Relaxed structures from a DFT study of the Σ77 (8-23)[11-2] symmetric tilt grain boundary in bcc W

They can include metastable forms and reference structures, such as a clean host or a free molecule. Learned potentials proposed many of the starting structures, and made any amorphous part.

One form of the boundary (W140), relaxed in r2SCAN:
140
Lattice="7.7624 0 0 -1.2937 11.3525 0 0 0 25.9221" pbc="T T T"
W 5.154 5.14 0.059
W 1.278 1.604 0.272
W 3.86 9.411 0.439
W -0.02 5.88 0.596
W 3.86 2.351 0.817
W 6.438 10.146 0.98
W 2.567 6.618 1.152
W 6.438 3.078 1.329
W 1.274 10.881 1.528
W 5.131 7.343 1.667
W 1.274 3.819 1.877
W 5.147 0.278 2.077
W -0.009 8.09 2.23
W 3.857 4.559 2.444
W -0.015 1.018 2.602
W 2.556 8.809 2.817
W 6.426 5.274 2.928
W 2.559 1.762 3.16
W 5.137 9.579 3.301
W 1.274 6.037 3.473
W 5.136 2.511 3.706
W 0.001 10.284 3.858
W 3.844 6.757 4.092
W -0.055 3.196 4.186
W 6.452 7.509 4.429
W 2.523 11.01 4.395
W 2.568 4.05 4.808
W 6.459 0.47 4.904
W 5.116 4.739 5.441
W 1.275 8.091 5.421
W 1.259 1.146 5.502
W -0.053 5.353 5.677
W 3.843 8.902 5.667
W 3.844 2.01 5.99
W 6.497 9.817 6.094
W 6.391 2.631 6.764
W 1.239 10.464 6.836
W 1.196 3.326 6.941
W 6.374 7.243 6.979
W 3.794 11.225 7
W 3.822 6.532 7.114
W 1.308 5.917 7.853
W 5.141 9.257 8.224
W 2.652 1.44 8.264
W 6.446 4.925 8.291
W -0.049 0.712 8.444
W 2.564 8.627 8.452
W 3.871 4.189 8.611
W 0.029 7.933 9.056
W 5.239 0.081 9.465
W 1.317 3.577 9.524
W 5.144 7.031 9.646
W 1.311 10.626 9.797
W 6.494 2.793 9.89
W 2.611 6.351 10.119
W 6.505 9.923 10.382
W 3.906 2.12 10.542
W 0.004 5.644 10.675
W 3.884 9.138 10.928
W 1.302 1.335 11.037
W 5.188 4.867 11.171
W 1.322 8.428 11.405
W 6.51 0.625 11.626
W 2.61 4.154 11.757
W 6.491 7.677 11.953
W 2.589 11.223 12.182
W 0.003 3.409 12.315
W 3.896 6.928 12.497
W 0.026 10.493 12.697
W 5.192 2.68 12.853
W 1.315 6.213 13.02
W 5.191 9.748 13.234
W 2.609 1.941 13.401
W 6.489 5.472 13.557
W 2.608 9.001 13.778
W 0.03 1.207 13.941
W 3.902 4.735 14.113
W 0.031 8.274 14.29
W 5.195 0.471 14.49
W 1.338 4.01 14.628
W 5.194 7.533 14.838
W 1.321 11.075 15.038
W 6.478 3.263 15.191
W 2.612 6.794 15.405
W 6.484 10.334 15.563
W 3.913 2.543 15.778
W 0.043 6.078 15.889
W 3.91 9.59 16.121
W 1.332 1.773 16.262
W 5.195 5.316 16.434
W 1.333 8.841 16.667
W 6.467 1.069 16.819
W 2.624 4.596 17.053
W 6.524 8.156 17.147
W 3.946 0.342 17.356
W 0.017 3.843 17.39
W 3.901 7.302 17.769
W 0.01 10.883 17.865
W 5.194 3.261 18.382
W 1.353 6.614 18.402
W 5.21 10.207 18.463
W 2.626 2.451 18.628
W 6.522 5.999 18.639
W 2.625 9.343 18.951
W -0.028 1.536 19.055
W 0.078 8.722 19.725
W 5.23 0.889 19.797
W 0.094 4.109 19.94
W 5.273 8.027 19.902
W 2.674 0.128 19.961
W 2.646 4.82 20.075
W 5.16 5.435 20.814
W 1.327 2.095 21.185
W 3.817 9.913 21.226
W 0.023 6.427 21.252
W 3.905 2.725 21.413
W 6.518 10.64 21.405
W 2.597 7.163 21.572
W 6.44 3.419 22.017
W 1.23 11.272 22.426
W 5.152 7.775 22.485
W 1.325 4.321 22.607
W 5.158 0.726 22.758
W -0.026 8.559 22.851
W 3.858 5.002 23.08
W -0.037 1.43 23.343
W 2.562 9.232 23.504
W 6.465 5.708 23.636
W 2.585 2.215 23.889
W 5.167 10.017 23.998
W 1.281 6.486 24.132
W 5.146 2.925 24.366
W -0.041 10.727 24.587
W 3.859 7.199 24.718
W -0.022 3.676 24.914
W 3.88 0.13 25.143
W 6.466 7.943 25.276
W 2.573 4.424 25.459
W 6.443 0.86 25.658
W 1.277 8.673 25.814

One form of the boundary (W142), relaxed in r2SCAN:
142
Lattice="7.7624 0 0 -1.2937 11.3525 0 0 0 26.3293" pbc="T T T"
W 5.071 5.142 0.087
W 1.19 1.596 0.264
W 3.777 9.419 0.407
W -0.102 5.883 0.607
W 3.763 2.333 0.821
W 6.357 10.153 0.966
W 2.476 6.615 1.128
W 6.357 3.071 1.354
W 1.184 10.888 1.504
W 5.067 7.351 1.666
W 1.182 3.806 1.895
W 5.062 0.279 2.077
W -0.11 8.093 2.214
W 3.774 4.546 2.427
W -0.113 1.015 2.619
W 2.483 8.831 2.75
W 6.35 5.271 2.963
W 2.467 1.74 3.166
W 5.052 9.571 3.3
W 1.172 6.022 3.462
W 5.055 2.492 3.727
W -0.114 10.319 3.85
W 3.783 6.756 4.006
W -0.136 3.202 4.257
W 2.442 11.042 4.406
W 6.319 7.481 4.519
W 2.484 3.953 4.754
W 6.367 0.462 4.966
W 1.208 8.268 5.051
W 5.06 4.658 5.423
W 1.175 1.144 5.576
W 3.76 8.953 5.654
W -0.136 5.388 5.782
W 3.788 1.95 6.034
W 6.364 9.779 6.094
W 2.535 6.208 6.223
W 6.333 2.634 6.834
W 5.014 6.886 6.948
W 1.127 10.426 6.883
W 1.201 3.38 7.038
W -0.177 7.633 7.129
W 3.712 11.135 7.114
W 2.663 1.429 8.357
W 6.457 4.944 8.391
W 1.314 5.744 8.351
W 5.265 9.253 8.364
W 2.578 8.522 8.526
W -0.008 0.736 8.604
W 3.902 4.227 8.756
W 0.136 7.933 9.543
W 5.319 0.082 9.591
W 1.371 3.506 9.715
W 5.278 7.052 9.814
W 1.424 10.616 9.931
W 6.542 2.79 10.026
W 2.742 6.369 10.411
W 6.589 9.956 10.586
W 3.98 2.123 10.67
W 0.067 5.594 10.952
W 3.981 9.15 11.085
W 1.389 1.325 11.203
W 5.277 4.865 11.35
W 1.435 8.448 11.67
W 6.579 0.632 11.792
W 2.692 4.139 11.96
W 6.553 7.678 12.21
W 2.679 11.228 12.347
W 0.084 3.392 12.506
W 3.994 6.941 12.708
W 0.111 10.498 12.891
W 5.275 2.681 13.018
W 1.398 6.211 13.252
W 5.279 9.756 13.429
W 2.692 1.933 13.572
W 6.571 5.469 13.771
W 2.706 9.02 13.986
W 0.111 1.199 14.131
W 3.992 4.738 14.292
W 0.112 8.281 14.519
W 5.285 0.464 14.668
W 1.402 4.001 14.831
W 5.287 7.546 15.06
W 1.407 11.073 15.242
W 6.579 3.26 15.379
W 2.695 6.806 15.591
W 6.581 10.337 15.783
W 3.986 2.521 15.915
W 0.119 6.082 16.127
W 4.002 9.613 16.331
W 1.417 1.782 16.464
W 5.297 5.331 16.627
W 1.414 8.861 16.892
W 6.583 1.034 17.014
W 2.686 4.597 17.17
W 6.605 8.15 17.421
W 4.027 0.311 17.571
W 0.15 3.872 17.684
W 3.985 7.399 17.918
W 0.102 10.891 18.13
W 5.26 3.085 18.215
W 1.408 6.694 18.588
W 5.293 10.208 18.74
W 2.709 2.399 18.819
W 6.604 5.965 18.947
W 2.681 9.403 19.198
W 0.105 1.574 19.259
W 3.933 5.145 19.387
W 5.342 0.927 20.047
W 0.135 8.718 19.999
W 1.455 4.467 20.113
W 5.268 7.972 20.203
W 2.756 0.217 20.279
W 6.645 3.72 20.294
W 1.204 2.1 21.528
W 5.155 5.609 21.515
W 3.806 9.923 21.521
W 0.012 6.409 21.556
W 3.89 2.831 21.691
W 6.477 10.616 21.768
W 2.567 7.126 21.921
W 6.332 3.42 22.708
W 1.149 11.27 22.755
W 5.098 7.847 22.88
W 1.191 4.301 22.979
W 5.044 0.737 23.095
W -0.074 8.563 23.19
W 3.727 4.984 23.576
W -0.12 1.397 23.751
W 2.488 9.23 23.834
W 6.402 5.758 24.117
W 2.488 2.203 24.249
W 5.08 10.028 24.367
W 1.192 6.487 24.514
W 5.033 2.904 24.835
W -0.11 10.72 24.957
W 3.777 7.213 25.124
W -0.084 3.674 25.374
W 3.789 0.125 25.512
W 6.385 7.961 25.671
W 2.474 4.412 25.873
W 6.358 0.855 26.056
W 1.193 8.671 26.183

One form of the boundary (W140), relaxed in r2SCAN:
140
Lattice="7.7624 0 0 -1.2937 11.3525 0 0 0 25.9493" pbc="T T T"
W 4.479 10.804 0.101
W 0.596 7.271 0.3
W 4.473 3.722 0.462
W 0.592 0.195 0.635
W 3.185 8.016 0.849
W 7.053 4.461 1.009
W 3.191 0.928 1.185
W 5.761 8.746 1.355
W 1.886 5.193 1.543
W 5.749 1.655 1.7
W 0.595 9.486 1.916
W 4.476 5.942 2.1
W 0.607 2.398 2.256
W 3.176 10.223 2.502
W -0.702 6.685 2.624
W 3.179 3.117 2.834
W 5.747 10.939 2.978
W 1.871 7.426 3.153
W 5.752 3.898 3.329
W 1.911 0.359 3.491
W 4.453 8.187 3.712
W 0.615 4.596 3.873
W 4.478 1.044 4.131
W -0.712 8.877 4.215
W 3.139 5.297 4.395
W 7.062 1.827 4.46
W 1.823 9.737 4.932
W 5.786 6.203 4.968
W 1.887 2.427 5.406
W 0.577 6.828 5.512
W 4.445 10.285 5.622
W 4.474 3.182 5.68
W -0.689 11.064 5.698
W 3.079 7.623 5.875
W 7.085 4.167 6.11
W 1.837 4.746 6.852
W 7.046 1.591 7.02
W 4.362 5.466 6.997
W 4.483 0.835 7.146
W -0.524 8.75 7.08
W 4.742 8.004 7.783
W 1.977 0.184 7.865
W 1.996 7.125 8.233
W 5.802 3.578 8.273
W -0.578 6.315 8.408
W 5.829 10.7 8.386
W 3.22 2.943 8.482
W 3.243 9.992 8.796
W 0.699 2.245 9.102
W 0.692 9.235 9.421
W 4.603 5.729 9.497
W 5.812 1.383 9.713
W 1.979 4.976 9.816
W 5.909 8.503 10.027
W 3.262 0.687 10.153
W 7.172 4.248 10.424
W 3.284 7.809 10.563
W -0.609 11.321 10.718
W 4.547 3.469 10.978
W 0.696 7.026 11.066
W 4.565 10.569 11.253
W 1.989 2.754 11.443
W 5.899 6.305 11.663
W 1.987 9.838 11.785
W 7.165 2.015 12.008
W 3.266 5.555 12.214
W -0.589 9.097 12.347
W 4.559 1.273 12.553
W 0.707 4.828 12.728
W 4.572 8.364 12.895
W 1.99 0.548 13.076
W 5.873 4.082 13.275
W 1.995 7.631 13.437
W 5.876 11.157 13.61
W 3.284 3.336 13.824
W -0.584 6.891 13.983
W 3.277 10.424 14.159
W 0.708 2.606 14.33
W 4.582 6.16 14.518
W 0.72 9.697 14.675
W 5.874 1.867 14.891
W 1.993 5.411 15.074
W 5.862 8.954 15.23
W 3.293 1.13 15.477
W 7.171 4.667 15.598
W 3.29 8.235 15.809
W 0.722 0.413 15.953
W 4.598 3.927 16.128
W 0.716 7.455 16.304
W 4.558 10.994 16.465
W 2.015 3.166 16.686
W 5.853 6.756 16.847
W 1.991 10.309 17.105
W 7.181 2.475 17.19
W 3.329 6.055 17.369
W -0.594 9.526 17.434
W 4.646 1.615 17.907
W 0.682 5.15 17.943
W 4.582 8.926 18.381
W 5.892 4.524 18.487
W 2.024 1.067 18.597
W 7.157 0.289 18.673
W 1.994 8.171 18.655
W 3.39 3.729 18.85
W -0.616 7.186 19.085
W 4.632 6.606 19.827
W 2.107 5.886 19.971
W -0.578 9.761 19.995
W 6.993 2.602 20.055
W 1.985 10.517 20.121
W 1.727 3.348 20.758
W 4.492 11.168 20.84
W 4.473 4.227 21.208
W 0.667 7.774 21.248
W 0.639 0.652 21.361
W 7.046 5.037 21.383
W 3.249 8.409 21.457
W 3.225 1.361 21.771
W 5.769 9.107 22.077
W 5.777 2.118 22.396
W 1.865 5.624 22.471
W 0.656 9.97 22.688
W 4.489 6.376 22.791
W 0.56 2.85 23.002
W 3.207 10.666 23.127
W -0.703 7.104 23.399
W 3.185 3.544 23.538
W 7.077 0.032 23.693
W 5.773 4.326 24.041
W 1.922 7.884 23.953
W 1.904 0.784 24.228
W 4.479 8.598 24.418
W 0.57 5.047 24.638
W 4.482 1.514 24.76
W -0.696 9.337 24.982
W 3.203 5.797 25.189
W 7.058 2.255 25.321
W 1.909 10.079 25.527
W 5.762 6.524 25.703
W 1.897 2.988 25.869

The cleaved cell (W140), relaxed in r2SCAN:
140
Lattice="7.7624 0 0 -1.2937 11.3525 0 0 0 38.9221" pbc="T T F"
W 1.37 5.812 6.959
W 5.204 9.34 7.14
W 2.605 1.532 7.299
W 6.57 5.092 7.464
W 2.679 8.606 7.602
W 0.108 0.781 7.788
W 3.97 4.325 7.922
W 0.104 7.814 8.068
W 3.975 11.345 8.242
W 1.349 3.571 8.351
W 5.224 7.113 8.535
W 1.351 10.635 8.697
W 6.511 2.81 8.861
W 2.637 6.354 9.083
W 6.511 9.891 9.256
W 3.9 2.082 9.418
W 0.004 5.623 9.649
W 3.892 9.162 9.842
W 1.299 1.341 10.011
W 5.181 4.881 10.18
W 1.311 8.423 10.369
W 6.48 0.601 10.542
W 2.6 4.14 10.73
W 6.483 7.687 10.919
W 2.602 11.226 11.088
W 0.016 3.403 11.254
W 3.916 6.947 11.463
W 0.036 10.492 11.636
W 5.203 2.674 11.802
W 1.338 6.221 11.993
W 5.211 9.763 12.174
W 2.631 1.942 12.347
W 6.51 5.48 12.527
W 2.628 9.017 12.728
W 0.037 1.209 12.891
W 3.916 4.735 13.08
W 0.047 8.277 13.249
W 5.211 0.47 13.434
W 1.351 4.008 13.591
W 5.208 7.538 13.798
W 1.334 11.077 13.975
W 6.494 3.262 14.133
W 2.627 6.796 14.353
W 6.498 10.337 14.503
W 3.927 2.541 14.719
W 0.055 6.084 14.847
W 3.924 9.594 15.064
W 1.347 1.773 15.206
W 5.206 5.315 15.389
W 1.348 8.846 15.614
W 6.483 1.069 15.766
W 2.637 4.594 16.004
W 6.54 8.162 16.103
W 3.965 0.345 16.302
W 0.028 3.842 16.341
W 3.916 7.307 16.726
W 0.029 10.887 16.811
W 5.21 3.259 17.33
W 1.369 6.616 17.357
W 5.228 10.21 17.415
W 2.642 2.452 17.576
W 6.535 6.004 17.595
W 2.643 9.346 17.896
W -0.007 1.536 18.002
W 5.251 0.893 18.747
W 0.099 8.728 18.677
W 2.696 0.133 18.91
W 0.104 4.108 18.888
W 5.296 8.035 18.86
W 2.66 4.818 19.026
W 5.17 5.438 19.765
W 1.34 2.096 20.134
W 0.034 6.425 20.201
W 3.82 9.918 20.173
W 3.92 2.725 20.362
W 6.526 10.64 20.363
W 2.611 7.162 20.515
W 6.449 3.422 20.966
W 5.153 7.776 21.437
W 1.225 11.261 21.371
W 1.336 4.326 21.553
W 5.163 0.725 21.703
W -0.023 8.558 21.8
W 3.868 5.007 22.032
W -0.031 1.434 22.289
W 2.566 9.23 22.453
W 6.473 5.714 22.588
W 2.593 2.217 22.833
W 5.169 10.018 22.949
W 1.285 6.488 23.085
W 5.153 2.929 23.316
W -0.039 10.728 23.54
W 3.863 7.201 23.674
W -0.018 3.678 23.862
W 3.882 0.132 24.088
W 6.47 7.945 24.23
W 2.578 4.424 24.406
W 6.447 0.862 24.606
W 1.278 8.677 24.769
W 5.162 5.146 24.936
W 1.278 1.61 25.138
W 3.869 9.416 25.308
W -0.012 5.887 25.471
W 3.871 2.35 25.671
W 6.448 10.152 25.851
W 2.568 6.624 26.015
W 6.454 3.09 26.2
W 1.277 10.893 26.394
W 5.158 7.359 26.562
W 1.281 3.832 26.745
W 5.163 0.285 26.939
W -0.02 8.093 27.117
W 3.866 4.559 27.287
W -0.017 1.019 27.47
W 2.552 8.823 27.667
W 6.433 5.297 27.828
W 2.55 1.757 28.01
W 5.134 9.56 28.189
W 1.252 6.024 28.369
W 5.136 2.49 28.552
W -0.047 10.298 28.741
W 3.835 6.762 28.904
W -0.042 3.233 29.082
W 2.538 11.042 29.272
W 6.433 7.503 29.498
W 2.577 3.965 29.663
W 6.465 0.422 29.844
W 1.285 8.235 30.056
W 5.179 4.706 30.222
W 1.292 1.185 30.392
W 3.883 8.992 30.57
W 0.038 5.419 30.677
W 3.933 1.889 30.861
W 6.507 9.751 30.997
W 2.64 6.203 31.129
W 6.512 2.681 31.315
W 1.343 10.513 31.458
W 5.142 6.952 31.617
W 1.273 3.415 31.782
W 3.889 11.228 31.964

The cleaved cell (W140), relaxed in r2SCAN:
140
Lattice="7.7624 0 0 -1.2937 11.3525 0 0 0 38.9221" pbc="T T F"
W 0.067 2.97 6.625
W 5.328 2.291 7.122
W 1.27 5.822 7.298
W 5.227 9.337 7.482
W 2.69 1.557 7.596
W 6.596 5.041 7.737
W 2.713 8.583 7.964
W 0.088 0.82 8.053
W 3.989 4.299 8.261
W 0.096 7.795 8.413
W 5.245 0.025 8.531
W 1.368 3.581 8.727
W 5.227 7.111 8.895
W 1.34 10.637 9.047
W 6.516 2.824 9.309
W 2.65 6.368 9.443
W 6.507 9.895 9.604
W 3.908 2.094 9.824
W 0.03 5.637 10.035
W 3.906 9.159 10.199
W 1.321 1.35 10.372
W 5.21 4.898 10.553
W 1.33 8.432 10.725
W 6.497 0.597 10.909
W 2.631 4.158 11.121
W 6.504 7.703 11.27
W 2.623 11.225 11.435
W 0.056 3.42 11.65
W 3.928 6.962 11.819
W 0.05 10.497 11.992
W 5.225 2.681 12.179
W 1.351 6.237 12.36
W 5.225 9.767 12.537
W 2.65 1.942 12.72
W 6.52 5.488 12.9
W 2.643 9.027 13.089
W 0.054 1.214 13.257
W 3.928 4.74 13.446
W 0.063 8.287 13.608
W 5.227 0.476 13.798
W 1.362 4.014 13.963
W 5.224 7.547 14.16
W 1.354 11.083 14.337
W 6.504 3.269 14.51
W 2.643 6.804 14.723
W 6.514 10.345 14.869
W 3.939 2.548 15.091
W 0.073 6.093 15.215
W 3.939 9.602 15.43
W 1.361 1.779 15.574
W 5.222 5.325 15.761
W 1.364 8.854 15.979
W 6.498 1.074 16.133
W 2.653 4.605 16.378
W 6.555 8.17 16.465
W 3.98 0.349 16.668
W 0.04 3.851 16.71
W 3.932 7.319 17.089
W 0.043 10.894 17.177
W 5.224 3.268 17.703
W 1.385 6.625 17.725
W 5.244 10.217 17.781
W 2.657 2.457 17.947
W 6.552 6.012 17.962
W 2.658 9.356 18.262
W 0.007 1.543 18.371
W 0.116 8.734 19.046
W 5.267 0.898 19.115
W 5.31 8.04 19.225
W 2.708 0.137 19.277
W 0.131 4.116 19.254
W 2.682 4.825 19.395
W 5.191 5.445 20.136
W 1.357 2.104 20.504
W 3.842 9.925 20.537
W 0.054 6.434 20.567
W 3.937 2.733 20.731
W 6.545 10.648 20.726
W 2.631 7.172 20.883
W 6.468 3.434 21.335
W 1.248 11.28 21.74
W 5.176 7.783 21.805
W 1.354 4.332 21.925
W 5.183 0.735 22.072
W -0.002 8.567 22.165
W 3.885 5.014 22.401
W -0.01 1.442 22.66
W 2.584 9.24 22.819
W 6.491 5.718 22.962
W 2.611 2.226 23.203
W 5.189 10.027 23.317
W 1.301 6.494 23.453
W 5.174 2.936 23.687
W -0.019 10.737 23.907
W 3.88 7.209 24.037
W 0.005 3.681 24.238
W 3.9 0.14 24.456
W 6.486 7.953 24.595
W 2.598 4.433 24.775
W 6.466 0.87 24.973
W 1.295 8.68 25.128
W 5.183 5.155 25.299
W 1.295 1.62 25.508
W 3.888 9.422 25.673
W 0.01 5.891 25.842
W 3.886 2.362 26.047
W 6.47 10.167 26.219
W 2.591 6.624 26.382
W 6.467 3.097 26.581
W 1.297 10.901 26.754
W 5.181 7.36 26.916
W 1.287 3.831 27.139
W 5.187 0.295 27.299
W -0.004 8.097 27.466
W 3.864 4.555 27.665
W -0.004 1.037 27.846
W 2.574 8.83 28.015
W 6.448 5.294 28.19
W 2.573 1.759 28.38
W 5.155 9.579 28.561
W 1.267 6.021 28.743
W 5.174 2.496 28.946
W -0.022 10.312 29.1
W 3.863 6.754 29.263
W -0.016 3.23 29.521
W 2.575 11.041 29.618
W 6.47 7.516 29.837
W 2.585 3.964 30.069
W 6.477 0.432 30.22
W 1.307 8.248 30.382
W 5.192 4.752 30.514
W 1.379 1.151 30.672
W 3.915 9.001 30.925
W 0.052 5.499 30.971
W 3.921 1.853 31.143
W 6.539 9.783 31.354
W 2.683 6.221 31.455
W 1.369 10.471 31.811
W 5.208 6.922 31.957
W 3.848 11.162 32.297
